Relaxed point defects in ZrCo2Si2 (I4/mmm)

Each is one defect in a periodic cell, named by the atoms that it adds and removes. Nearby atoms may have rearranged, and its site needn't be the most stable one. Unless it was free, the lattice is the bulk crystal's, which may come from another functional.

One Zr vacancy (Co24Si24Zr11), relaxed in r2SCAN:
59
Lattice="0 0 9.5983 -7.4399 7.4399 0 -1.86 -9.2998 -4.7991" pbc="T T T"
Co -1.861 -7.421 -2.37
Co -3.723 -5.588 -2.408
Co -5.588 -3.723 -2.408
Co -1.864 -3.713 -2.388
Co -7.421 -1.861 -2.37
Co -3.713 -1.864 -2.388
Si -1.858 -5.571 -1.18
Si -5.571 -1.858 -1.18
Si -1.82 -1.82 -1.182
Si -5.577 1.863 -1.183
Zr -3.716 -3.716 0
Zr -7.431 0.008 0
Zr -3.713 0.007 0
Zr -7.433 3.727 0
Zr -3.72 3.72 0
Si -1.858 -5.571 1.18
Si -5.571 -1.858 1.18
Si -1.82 -1.82 1.182
Si -1.822 1.822 1.182
Si -5.577 1.863 1.183
Si -5.618 5.618 1.182
Co -1.861 -7.421 2.37
Co -3.723 -5.588 2.408
Co -5.588 -3.723 2.408
Co -1.864 -3.713 2.388
Co -7.421 -1.861 2.37
Co -3.713 -1.864 2.388
Co -5.587 0.004 2.411
Co -1.878 0.001 2.43
Co -7.436 1.853 2.411
Co -3.712 1.863 2.391
Co -5.577 3.728 2.391
Co -7.439 5.562 2.43
Si -3.723 -3.723 3.616
Si -7.48 -0.04 3.617
Si -3.729 -0.001 3.62
Si 0 0 3.614
Si -7.441 3.711 3.62
Si -3.72 3.72 3.616
Zr -1.867 -5.587 4.799
Zr -5.587 -1.867 4.799
Zr -1.868 -1.868 4.799
Zr -5.583 1.856 4.799
Zr -1.869 1.869 4.799
Zr -5.571 5.571 4.799
Si -3.723 -3.723 5.982
Si -7.48 -0.04 5.981
Si -3.729 -0.001 5.979
Si 0 0 5.985
Si -7.441 3.711 5.979
Si -3.72 3.72 5.982
Co -5.587 0.004 7.187
Co -1.878 0.001 7.169
Co -7.436 1.853 7.187
Co -3.712 1.863 7.208
Co -5.577 3.728 7.208
Co -7.439 5.562 7.169
Si -1.822 1.822 8.416
Si -5.618 5.618 8.416

One Co vacancy (Co23Si24Zr12), relaxed in r2SCAN:
59
Lattice="0 0 9.5983 -7.4399 7.4399 0 -1.86 -9.2998 -4.7991" pbc="T T T"
Zr -5.556 -5.59 -4.776
Si -3.558 -7.444 -3.486
Co -3.751 -5.549 -2.4
Co -5.58 -3.72 -2.4
Co -1.854 -3.741 -2.391
Co -7.409 -1.891 -2.4
Si -1.864 -9.138 -1.313
Si -1.856 -5.742 -1.313
Si -5.569 -1.858 -1.179
Si -1.857 -1.864 -1.188
Si -5.562 1.87 -1.178
Zr -7.45 -3.696 -0.023
Zr -3.709 -3.744 -0.023
Zr -7.428 0.002 -0.012
Zr -3.705 0.007 0.017
Zr -0.002 -0.012 0.012
Zr -7.447 3.705 -0.017
Si -1.861 -9.284 1.135
Si -1.859 -5.596 1.135
Si -5.574 -5.577 1.182
Si -5.586 -1.863 1.182
Si -1.87 -1.878 1.178
Si -5.576 1.857 1.188
Si -5.582 5.569 1.179
Co -1.86 -7.44 2.4
Co -3.708 -5.592 2.4
Co -5.58 -3.72 2.4
Co -1.861 -3.737 2.392
Co -3.738 -1.878 2.4
Co -7.452 -1.848 2.4
Co -5.597 -0.001 2.407
Co -1.901 -0.041 2.4
Co -7.449 1.85 2.4
Co -3.699 1.854 2.391
Co -5.583 3.717 2.4
Co -7.446 5.601 2.409
Si -7.437 -3.714 3.617
Si -3.723 -3.726 3.617
Si -3.738 -0.01 3.621
Si -7.443 3.724 3.611
Si -3.731 3.718 3.621
Si -3.704 -7.441 3.664
Si -7.456 0.001 3.664
Zr -1.858 -5.568 4.812
Zr -5.604 -1.849 4.822
Zr -1.853 -1.845 4.782
Zr -5.595 1.853 4.816
Zr -1.872 1.858 4.787
Si -3.718 -3.709 5.978
Si -3.724 0.003 5.987
Si -7.43 3.738 5.977
Si -7.602 0.004 6.112
Co -3.717 -1.857 7.199
Co -5.601 0.006 7.19
Co -1.85 0.01 7.199
Co -7.399 1.901 7.199
Co -3.703 1.861 7.206
Co -5.562 3.738 7.199
Co -7.439 5.597 7.192

One Si vacancy (Co24Si23Zr12), relaxed in r2SCAN:
59
Lattice="0 0 9.5983 -7.4399 7.4399 0 -1.86 -9.2998 -4.7991" pbc="T T T"
Co -3.724 -5.585 -2.401
Co -5.585 -3.724 -2.401
Co -1.856 -3.72 -2.395
Co -3.72 -1.856 -2.395
Co -1.856 -7.516 -2.332
Co -7.516 -1.856 -2.332
Si -1.855 -5.605 -1.197
Si -5.605 -1.855 -1.197
Si -1.847 -1.847 -1.18
Si -5.569 1.871 -1.177
Zr -3.719 -3.719 -0.005
Zr -7.429 0.011 -0.025
Zr -3.704 -0.001 0.024
Zr 0 0 0.009
Zr -7.441 3.736 0.024
Zr -3.72 3.72 0.017
Si -1.861 -5.58 1.178
Si -5.58 -1.861 1.178
Si -1.841 -1.841 1.208
Si -1.834 1.834 1.207
Si -5.58 1.86 1.187
Si -5.606 5.606 1.207
Co -1.859 -7.47 2.355
Co -3.721 -5.591 2.401
Co -5.591 -3.721 2.401
Co -1.874 -3.723 2.4
Co -7.47 -1.859 2.355
Co -3.723 -1.874 2.4
Co -5.58 -0.004 2.405
Co -7.443 1.86 2.405
Co -3.715 1.864 2.398
Co -5.576 3.725 2.398
Co -1.784 -0.004 2.467
Co -7.444 5.656 2.467
Si -3.731 -3.731 3.622
Si -7.453 -0.013 3.619
Si -3.695 -0.005 3.602
Si -7.445 3.745 3.602
Si -3.72 3.72 3.618
Zr -1.859 -5.596 4.823
Zr -5.596 -1.859 4.823
Zr -1.871 -1.871 4.774
Zr -5.581 1.859 4.794
Zr -1.866 1.866 4.771
Zr -5.574 5.574 4.771
Si 0 0 5.804
Si -3.72 -3.72 5.986
Si -7.459 -0.019 6.007
Si -3.72 0.001 5.978
Si -7.439 3.72 5.978
Si -3.72 3.72 5.978
Co -5.576 0.014 7.199
Co -1.83 -0.001 7.154
Co -7.426 1.863 7.199
Co -3.709 1.861 7.2
Co -5.579 3.731 7.2
Co -7.441 5.61 7.154
Si -1.844 1.844 8.419
Si -5.596 5.596 8.419
